Relaxed structures from a DFT study of CH3CH(CH3)NCHCNC(CH3)CH3 adsorbed on Si-terminated NiSi2(111)

They can include metastable forms and reference structures, such as a clean host or a free molecule. Learned potentials proposed many of the starting structures, and made any amorphous part.

A slab (C8H14N2Ni48Si96), relaxed in rev-vdW-DF2 with the first 72 atoms held:
168
Lattice="13.3188 0 0 -6.6594 11.5344 0 0 0 27.5" pbc="T T F"
Si 2.22 0 6
Si 8.879 0 6
Si -1.11 1.922 6
Si 5.549 1.922 6
Si 2.22 3.845 6
Si 8.879 3.845 6
Si -1.11 5.767 6
Si 5.55 5.767 6
Si -4.44 7.69 6
Si 2.22 7.69 6
Si -1.11 9.612 6
Si 5.55 9.612 6
Ni 4.44 0 6.785
Ni 11.099 0 6.785
Ni 1.11 1.922 6.785
Ni 7.769 1.922 6.785
Ni -2.22 3.845 6.785
Ni 4.44 3.845 6.785
Ni 1.11 5.767 6.785
Ni 7.769 5.767 6.785
Ni -2.22 7.69 6.785
Ni 4.44 7.69 6.785
Ni -5.549 9.612 6.785
Ni 1.11 9.612 6.785
Si 0 0 7.57
Si 6.659 0 7.57
Si 3.33 1.922 7.57
Si 9.989 1.922 7.57
Si 0 3.845 7.57
Si 6.659 3.845 7.57
Si -3.33 5.767 7.57
Si 3.33 5.767 7.57
Si 0 7.69 7.57
Si 6.659 7.69 7.57
Si -3.33 9.612 7.57
Si 3.33 9.612 7.57
Si 4.44 0 9.139
Si 11.099 0 9.139
Si 1.11 1.922 9.139
Si 7.769 1.922 9.139
Si -2.22 3.845 9.139
Si 4.44 3.845 9.139
Si 1.11 5.767 9.139
Si 7.769 5.767 9.139
Si -2.22 7.69 9.139
Si 4.44 7.69 9.139
Si -5.549 9.612 9.139
Si 1.11 9.612 9.139
Ni 0 0 9.924
Ni 6.659 0 9.924
Ni 3.33 1.922 9.924
Ni 9.989 1.922 9.924
Ni 0 3.845 9.924
Ni 6.659 3.845 9.924
Ni -3.33 5.767 9.924
Ni 3.33 5.767 9.924
Ni 0 7.69 9.924
Ni 6.659 7.69 9.924
Ni -3.33 9.612 9.924
Ni 3.33 9.612 9.924
Si 2.22 0 10.709
Si 8.879 0 10.709
Si -1.11 1.922 10.709
Si 5.549 1.922 10.709
Si 2.22 3.845 10.709
Si 8.879 3.845 10.709
Si -1.11 5.767 10.709
Si 5.55 5.767 10.709
Si -4.44 7.69 10.709
Si 2.22 7.69 10.709
Si -1.11 9.612 10.709
Si 5.55 9.612 10.709
Si 0.002 0.004 12.266
Si 6.665 0.006 12.279
Si 3.326 1.949 12.277
Si 9.986 1.914 12.28
Si 0.003 3.853 12.275
Si 6.66 3.856 12.27
Si -3.327 5.775 12.283
Si 3.339 5.778 12.276
Si 0.018 7.699 12.275
Si 6.665 7.697 12.28
Si -3.334 9.623 12.279
Si 3.353 9.618 12.282
Ni 2.213 0.02 13.046
Ni 12.209 1.912 13.049
Ni 5.549 1.94 13.052
Ni 8.876 3.846 13.051
Ni 2.213 3.87 13.088
Ni -1.096 5.78 13.058
Ni 5.556 5.771 13.076
Ni -4.441 7.698 13.072
Ni 2.238 7.699 13.065
Ni -1.108 9.613 13.061
Ni 5.578 9.617 13.101
Ni 2.219 11.518 13.086
Si 4.439 0.013 13.804
Si 1.102 1.933 13.85
Si 7.766 1.915 13.843
Si -2.214 3.84 13.793
Si -2.221 7.689 13.834
Si 4.437 3.854 13.859
Si 1.112 5.792 13.888
Si 7.774 5.765 13.852
Si 4.452 7.693 13.87
Si -5.522 9.627 13.903
Si 1.105 9.597 13.88
Si 4.443 11.528 13.864
Si 2.199 0.061 15.417
Si 12.205 1.896 15.425
Si 5.552 1.954 15.428
Si 8.858 3.8 15.426
Si -1.093 5.765 15.421
Si 2.26 7.702 15.448
Si -1.112 9.622 15.411
Si 2.191 3.888 15.474
Si 5.556 5.775 15.458
Si 8.833 7.697 15.456
Si 5.592 9.613 15.491
Si 2.201 11.505 15.475
Ni 4.439 0.035 16.083
Ni 11.105 3.816 16.067
Ni -2.277 7.677 16.122
Ni 1.091 1.95 16.165
Ni 7.765 1.913 16.157
Ni 4.422 3.869 16.167
Ni 7.777 5.746 16.157
Ni 1.075 5.826 16.232
Ni 4.476 7.698 16.182
Ni -5.488 9.642 16.246
Ni 1.056 9.573 16.217
Ni 4.434 11.514 16.172
Si 10.005 5.705 16.776
Si 0.004 0.019 16.929
Si 6.642 0.017 16.91
Si 3.324 1.935 16.878
Si 9.998 1.926 16.896
Si 6.655 3.84 16.914
Si -0.03 3.86 16.919
Si 3.319 5.792 16.919
Si 3.312 9.601 16.925
Si -3.258 9.694 16.905
Si -0.091 7.706 17.016
Si 6.696 7.683 16.961
C -1.824 7.901 18.084
N -2.226 9.25 18.467
N -2.975 5.837 18.565
H 9.43 4.013 18.87
C -2.399 6.953 18.983
H -3.331 11.432 19.227
C 9.839 4.814 19.514
C -1.8 9.931 19.493
H 4.931 0.521 19.695
H -1.551 3.83 19.684
H 7.914 5.804 19.722
C -2.444 11.228 19.838
H -0.136 8.62 19.901
H -2.458 7.187 20.056
C -2.34 4.225 20.34
C 8.698 5.375 20.362
C -0.708 9.427 20.376
H -0.031 10.257 20.63
H -2.728 11.223 20.904
H 10.601 3.404 20.965
H 8.254 4.568 20.962
H -1.897 4.985 21.004
H 9.054 6.153 21.056
H -1.127 9.056 21.328

A slab (C8H14N2Ni48Si96), relaxed in rev-vdW-DF2 with the first 72 atoms held:
168
Lattice="13.3188 0 0 -6.6594 11.5344 0 0 0 27.5" pbc="T T F"
Si 2.22 0 6
Si 8.879 0 6
Si -1.11 1.922 6
Si 5.549 1.922 6
Si 2.22 3.845 6
Si 8.879 3.845 6
Si -1.11 5.767 6
Si 5.55 5.767 6
Si -4.44 7.69 6
Si 2.22 7.69 6
Si -1.11 9.612 6
Si 5.55 9.612 6
Ni 4.44 0 6.785
Ni 11.099 0 6.785
Ni 1.11 1.922 6.785
Ni 7.769 1.922 6.785
Ni -2.22 3.845 6.785
Ni 4.44 3.845 6.785
Ni 1.11 5.767 6.785
Ni 7.769 5.767 6.785
Ni -2.22 7.69 6.785
Ni 4.44 7.69 6.785
Ni -5.549 9.612 6.785
Ni 1.11 9.612 6.785
Si 0 0 7.57
Si 6.659 0 7.57
Si 3.33 1.922 7.57
Si 9.989 1.922 7.57
Si 0 3.845 7.57
Si 6.659 3.845 7.57
Si -3.33 5.767 7.57
Si 3.33 5.767 7.57
Si 0 7.69 7.57
Si 6.659 7.69 7.57
Si -3.33 9.612 7.57
Si 3.33 9.612 7.57
Si 4.44 0 9.139
Si 11.099 0 9.139
Si 1.11 1.922 9.139
Si 7.769 1.922 9.139
Si -2.22 3.845 9.139
Si 4.44 3.845 9.139
Si 1.11 5.767 9.139
Si 7.769 5.767 9.139
Si -2.22 7.69 9.139
Si 4.44 7.69 9.139
Si -5.549 9.612 9.139
Si 1.11 9.612 9.139
Ni 0 0 9.924
Ni 6.659 0 9.924
Ni 3.33 1.922 9.924
Ni 9.989 1.922 9.924
Ni 0 3.845 9.924
Ni 6.659 3.845 9.924
Ni -3.33 5.767 9.924
Ni 3.33 5.767 9.924
Ni 0 7.69 9.924
Ni 6.659 7.69 9.924
Ni -3.33 9.612 9.924
Ni 3.33 9.612 9.924
Si 2.22 0 10.709
Si 8.879 0 10.709
Si -1.11 1.922 10.709
Si 5.549 1.922 10.709
Si 2.22 3.845 10.709
Si 8.879 3.845 10.709
Si -1.11 5.767 10.709
Si 5.55 5.767 10.709
Si -4.44 7.69 10.709
Si 2.22 7.69 10.709
Si -1.11 9.612 10.709
Si 5.55 9.612 10.709
Si 6.649 0.012 12.266
Si 3.356 1.934 12.291
Si 9.979 1.935 12.281
Si 0.019 3.861 12.273
Si 6.67 3.854 12.281
Si -3.335 5.792 12.294
Si 3.349 5.783 12.278
Si 0.007 7.701 12.276
Si 6.666 7.692 12.272
Si -3.331 9.634 12.284
Si 3.328 9.605 12.282
Si -6.64 11.531 12.275
Ni 8.854 0.002 13.027
Ni -1.095 1.928 13.02
Ni 2.242 3.864 13.048
Ni 5.561 9.6 13.044
Ni 2.227 0.019 13.079
Ni 5.584 1.93 13.106
Ni 8.876 3.86 13.077
Ni -1.098 5.779 13.057
Ni 5.567 5.77 13.081
Ni -4.454 7.724 13.088
Ni 2.22 7.684 13.085
Ni -1.108 9.624 13.055
Si 4.43 11.527 13.741
Si 1.117 1.942 13.831
Si -2.216 3.847 13.807
Si -2.222 7.704 13.827
Si 1.1 9.614 13.85
Si 4.442 0.006 13.874
Si 7.801 1.92 13.922
Si 4.455 3.847 13.872
Si 1.113 5.761 13.879
Si 7.78 5.782 13.887
Si 4.449 7.686 13.863
Si -5.564 9.651 13.917
Si 12.207 1.874 15.353
Si 2.276 3.853 15.424
Si -1.107 5.772 15.426
Si -1.131 9.626 15.435
Si 5.551 9.574 15.447
Si 2.18 11.494 15.403
Si 2.214 0.045 15.495
Si 5.607 1.933 15.502
Si 8.854 3.855 15.479
Si 5.577 5.768 15.47
Si 2.189 7.659 15.47
Si -4.493 7.792 15.487
Ni 4.396 11.463 15.976
Ni 1.079 1.982 16.126
Ni 11.072 3.804 16.078
Ni -2.249 7.714 16.114
Ni 4.459 0.021 16.181
Ni 4.485 3.843 16.187
Ni 1.072 5.724 16.223
Ni 7.792 5.819 16.2
Ni 4.421 7.651 16.169
Ni 1.075 9.591 16.162
Ni 7.866 1.913 16.276
Ni -5.6 9.721 16.262
Si -3.277 5.768 16.83
Si 3.321 9.61 16.848
Si 6.684 0 16.918
Si 3.295 1.942 16.919
Si -0.061 3.819 16.943
Si 3.313 5.745 16.907
Si -0.042 7.685 16.91
Si -3.344 9.638 16.941
Si 10.18 1.792 16.987
Si 6.708 3.862 16.967
Si 6.647 7.735 16.96
Si 13.151 0.175 17.062
C -1.653 3.424 18.034
N 11.362 2.031 18.358
N -2.856 5.472 18.591
C 12.349 1.021 18.78
C -2.267 4.339 18.946
H -3.716 7.3 19.021
H 4.095 11.077 19.031
H 0.715 2.397 19.132
C 0.134 1.619 19.645
C -3.322 6.452 19.611
C 4.963 11.475 19.576
H 8.042 5.516 19.785
H -1.362 7.368 19.811
H 5.639 10.633 19.797
H 0.84 0.827 19.939
H -2.308 4.05 20.006
C 8.852 5.87 20.439
H 11.259 0.365 20.527
C -2.155 6.958 20.453
H -0.299 2.051 20.565
H 9.193 5.03 21.064
H -1.726 6.152 21.068
H 8.448 6.645 21.105
H -2.501 7.754 21.129

A slab (C8H14N2Ni48Si96), relaxed in rev-vdW-DF2 with the first 72 atoms held:
168
Lattice="13.3188 0 0 -6.6594 11.5344 0 0 0 27.5" pbc="T T F"
Si 2.22 0 6
Si 8.879 0 6
Si -1.11 1.922 6
Si 5.549 1.922 6
Si 2.22 3.845 6
Si 8.879 3.845 6
Si -1.11 5.767 6
Si 5.55 5.767 6
Si -4.44 7.69 6
Si 2.22 7.69 6
Si -1.11 9.612 6
Si 5.55 9.612 6
Ni 4.44 0 6.785
Ni 11.099 0 6.785
Ni 1.11 1.922 6.785
Ni 7.769 1.922 6.785
Ni -2.22 3.845 6.785
Ni 4.44 3.845 6.785
Ni 1.11 5.767 6.785
Ni 7.769 5.767 6.785
Ni -2.22 7.69 6.785
Ni 4.44 7.69 6.785
Ni -5.549 9.612 6.785
Ni 1.11 9.612 6.785
Si 0 0 7.57
Si 6.659 0 7.57
Si 3.33 1.922 7.57
Si 9.989 1.922 7.57
Si 0 3.845 7.57
Si 6.659 3.845 7.57
Si -3.33 5.767 7.57
Si 3.33 5.767 7.57
Si 0 7.69 7.57
Si 6.659 7.69 7.57
Si -3.33 9.612 7.57
Si 3.33 9.612 7.57
Si 4.44 0 9.139
Si 11.099 0 9.139
Si 1.11 1.922 9.139
Si 7.769 1.922 9.139
Si -2.22 3.845 9.139
Si 4.44 3.845 9.139
Si 1.11 5.767 9.139
Si 7.769 5.767 9.139
Si -2.22 7.69 9.139
Si 4.44 7.69 9.139
Si -5.549 9.612 9.139
Si 1.11 9.612 9.139
Ni 0 0 9.924
Ni 6.659 0 9.924
Ni 3.33 1.922 9.924
Ni 9.989 1.922 9.924
Ni 0 3.845 9.924
Ni 6.659 3.845 9.924
Ni -3.33 5.767 9.924
Ni 3.33 5.767 9.924
Ni 0 7.69 9.924
Ni 6.659 7.69 9.924
Ni -3.33 9.612 9.924
Ni 3.33 9.612 9.924
Si 2.22 0 10.709
Si 8.879 0 10.709
Si -1.11 1.922 10.709
Si 5.549 1.922 10.709
Si 2.22 3.845 10.709
Si 8.879 3.845 10.709
Si -1.11 5.767 10.709
Si 5.55 5.767 10.709
Si -4.44 7.69 10.709
Si 2.22 7.69 10.709
Si -1.11 9.612 10.709
Si 5.55 9.612 10.709
Si 0.01 0.006 12.277
Si 3.325 1.94 12.276
Si 10.015 1.931 12.275
Si 6.659 3.849 12.279
Si 0.003 3.863 12.277
Si -3.322 5.777 12.269
Si 3.323 5.791 12.281
Si 0.002 7.702 12.281
Si 6.656 7.684 12.28
Si -3.323 9.619 12.283
Si 3.335 9.615 12.267
Si 0.01 11.533 12.279
Ni 8.9 0.001 13.044
Ni 8.893 3.852 13.043
Ni 2.227 0.015 13.066
Ni -1.083 1.93 13.084
Ni 5.543 1.916 13.064
Ni 2.216 3.868 13.062
Ni -1.115 5.784 13.081
Ni 5.537 5.759 13.079
Ni -4.436 7.691 13.05
Ni 2.21 7.719 13.099
Ni -1.103 9.616 13.077
Ni 5.547 9.608 13.052
Si 7.78 1.927 13.792
Si -2.211 3.848 13.849
Si 7.768 5.765 13.835
Si 7.766 9.614 13.815
Si 4.454 11.533 13.846
Si 1.134 1.934 13.888
Si 4.429 3.834 13.87
Si 1.104 5.783 13.869
Si -2.23 7.702 13.878
Si 4.432 7.69 13.858
Si 1.104 9.642 13.907
Si -2.224 11.524 13.859
Si 2.216 -0.001 15.437
Si 8.943 0.01 15.413
Si 5.554 1.917 15.41
Si 2.207 3.893 15.443
Si 8.905 3.859 15.411
Si 8.855 7.664 15.43
Si 5.533 9.596 15.426
Si -1.055 1.921 15.466
Si 5.533 5.736 15.464
Si -1.111 5.791 15.462
Si 2.197 7.729 15.49
Si -1.091 9.577 15.468
Ni 7.8 1.94 16.067
Ni 7.768 5.761 16.142
Ni 7.743 9.603 16.1
Ni 11.133 -0.001 16.16
Ni 1.184 1.923 16.23
Ni -2.188 3.84 16.152
Ni 4.434 3.784 16.203
Ni 1.094 5.808 16.181
Ni -2.251 7.703 16.196
Ni 4.422 7.673 16.164
Ni 1.105 9.681 16.248
Ni -2.213 11.46 16.159
Si 6.698 0.105 16.901
Si 10.001 1.926 16.866
Si 6.686 3.842 16.898
Si 0.027 3.85 16.916
Si 3.327 5.746 16.921
Si 9.988 5.745 16.883
Si 6.648 7.688 16.879
Si -3.423 9.595 16.92
Si 3.346 9.626 16.927
Si -6.634 11.529 16.907
Si 3.393 1.87 16.998
Si -0.025 7.724 16.969
C 4.447 0.512 18.088
N 5.822 0.833 18.451
N -3.47 10.071 18.731
H 8.646 7.523 18.829
C -2.748 11.137 19.041
H 8.267 0.958 19.195
H 7.12 9.587 19.299
C 6.212 1.576 19.449
H -3.037 7.484 19.547
H 8.041 2.659 19.685
C -4.065 7.843 19.691
C 7.657 1.632 19.807
H 4.266 2.432 19.821
C -4.109 9.352 19.87
C -5.526 9.87 20.12
H -2.486 11.259 20.104
H -5.536 10.967 20.209
C 5.245 2.326 20.304
H 5.653 3.322 20.53
H 8.831 7.36 20.584
H -3.492 9.61 20.751
H 7.775 1.363 20.871
H 7.404 9.438 21.054
H 5.111 1.809 21.271

A slab (C8H14N2Ni48Si96), relaxed in rev-vdW-DF2 with the first 72 atoms held:
168
Lattice="13.3188 0 0 -6.6594 11.5344 0 0 0 27.5" pbc="T T F"
Si 2.22 0 6
Si 8.879 0 6
Si -1.11 1.922 6
Si 5.549 1.922 6
Si 2.22 3.845 6
Si 8.879 3.845 6
Si -1.11 5.767 6
Si 5.55 5.767 6
Si -4.44 7.69 6
Si 2.22 7.69 6
Si -1.11 9.612 6
Si 5.55 9.612 6
Ni 4.44 0 6.785
Ni 11.099 0 6.785
Ni 1.11 1.922 6.785
Ni 7.769 1.922 6.785
Ni -2.22 3.845 6.785
Ni 4.44 3.845 6.785
Ni 1.11 5.767 6.785
Ni 7.769 5.767 6.785
Ni -2.22 7.69 6.785
Ni 4.44 7.69 6.785
Ni -5.549 9.612 6.785
Ni 1.11 9.612 6.785
Si 0 0 7.57
Si 6.659 0 7.57
Si 3.33 1.922 7.57
Si 9.989 1.922 7.57
Si 0 3.845 7.57
Si 6.659 3.845 7.57
Si -3.33 5.767 7.57
Si 3.33 5.767 7.57
Si 0 7.69 7.57
Si 6.659 7.69 7.57
Si -3.33 9.612 7.57
Si 3.33 9.612 7.57
Si 4.44 0 9.139
Si 11.099 0 9.139
Si 1.11 1.922 9.139
Si 7.769 1.922 9.139
Si -2.22 3.845 9.139
Si 4.44 3.845 9.139
Si 1.11 5.767 9.139
Si 7.769 5.767 9.139
Si -2.22 7.69 9.139
Si 4.44 7.69 9.139
Si -5.549 9.612 9.139
Si 1.11 9.612 9.139
Ni 0 0 9.924
Ni 6.659 0 9.924
Ni 3.33 1.922 9.924
Ni 9.989 1.922 9.924
Ni 0 3.845 9.924
Ni 6.659 3.845 9.924
Ni -3.33 5.767 9.924
Ni 3.33 5.767 9.924
Ni 0 7.69 9.924
Ni 6.659 7.69 9.924
Ni -3.33 9.612 9.924
Ni 3.33 9.612 9.924
Si 2.22 0 10.709
Si 8.879 0 10.709
Si -1.11 1.922 10.709
Si 5.549 1.922 10.709
Si 2.22 3.845 10.709
Si 8.879 3.845 10.709
Si -1.11 5.767 10.709
Si 5.55 5.767 10.709
Si -4.44 7.69 10.709
Si 2.22 7.69 10.709
Si -1.11 9.612 10.709
Si 5.55 9.612 10.709
Si 0.018 0.028 12.268
Si 3.327 1.911 12.29
Si 9.996 1.937 12.277
Si 6.668 3.841 12.275
Si 0.019 3.858 12.284
Si -3.306 5.78 12.294
Si 3.322 5.772 12.274
Si -0.002 7.701 12.273
Si 6.679 7.713 12.278
Si -3.328 9.617 12.283
Si 3.327 9.638 12.278
Si 0.002 11.529 12.277
Ni 5.555 1.91 13.049
Ni 5.557 5.773 13.025
Ni 2.207 7.702 13.039
Ni 5.568 9.653 13.021
Ni 8.875 0.021 13.08
Ni -1.1 1.938 13.06
Ni 2.232 3.846 13.076
Ni 8.887 3.853 13.069
Ni -1.075 5.779 13.087
Ni -4.426 7.7 13.075
Ni -1.118 9.608 13.081
Ni -4.447 11.516 13.105
Si 4.441 7.715 13.733
Si 11.106 0.018 13.845
Si 4.454 3.841 13.826
Si -2.205 3.855 13.848
Si 7.776 5.777 13.833
Si 1.119 1.925 13.87
Si 7.764 1.936 13.882
Si 1.147 5.769 13.909
Si -2.215 7.678 13.896
Si 1.102 9.617 13.854
Si 7.755 9.591 13.92
Si -2.223 11.528 13.87
Si 5.528 1.878 15.421
Si -1.082 1.955 15.44
Si 8.892 3.869 15.449
Si 5.521 5.809 15.355
Si 2.189 7.727 15.434
Si 5.537 9.681 15.396
Si 8.869 0.059 15.462
Si 2.266 3.844 15.488
Si -1.006 5.775 15.487
Si -4.412 7.713 15.486
Si -1.129 9.599 15.469
Si -4.459 11.491 15.501
Ni 4.4 7.776 15.964
Ni -2.183 3.875 16.146
Ni 4.508 3.856 16.119
Ni 7.766 5.832 16.12
Ni 11.101 0.056 16.156
Ni 1.126 1.909 16.176
Ni 7.752 1.994 16.225
Ni 1.225 5.776 16.248
Ni -2.194 7.652 16.212
Ni 1.087 9.668 16.158
Ni -2.245 11.507 16.186
Ni 7.711 9.545 16.27
Si 3.332 9.636 16.839
Si 6.649 0.043 16.907
Si 3.37 1.96 16.92
Si 10 1.966 16.902
Si 0.047 3.854 16.933
Si 6.657 3.916 16.939
Si 9.975 5.724 16.943
Si 0.055 7.702 16.93
Si 6.65 11.529 16.914
Si 3.549 5.838 17.04
Si 6.441 7.602 16.993
Si -3.341 9.574 16.967
C 7.084 5.488 18.041
N 6.03 6.451 18.348
N 9.443 5.49 18.725
C 4.659 6.104 18.765
H -1.066 5.677 18.893
C 8.145 5.549 18.992
H 4.178 8.225 19.017
H 5.008 3.957 19.12
H 11.165 3.368 19.385
H -1.838 7.152 19.542
C 4.619 4.849 19.63
C 4.083 7.274 19.559
C -1.662 6.083 19.726
H 3.014 7.11 19.771
H 3.577 4.633 19.913
C -2.966 5.321 19.899
H 7.865 5.725 20.043
C 10.582 3.837 20.19
H 9.627 3.3 20.283
H 4.625 7.373 20.515
H 5.199 5.009 20.556
H -1.058 5.978 20.639
H 9.804 5.761 20.752
H 11.139 3.728 21.132
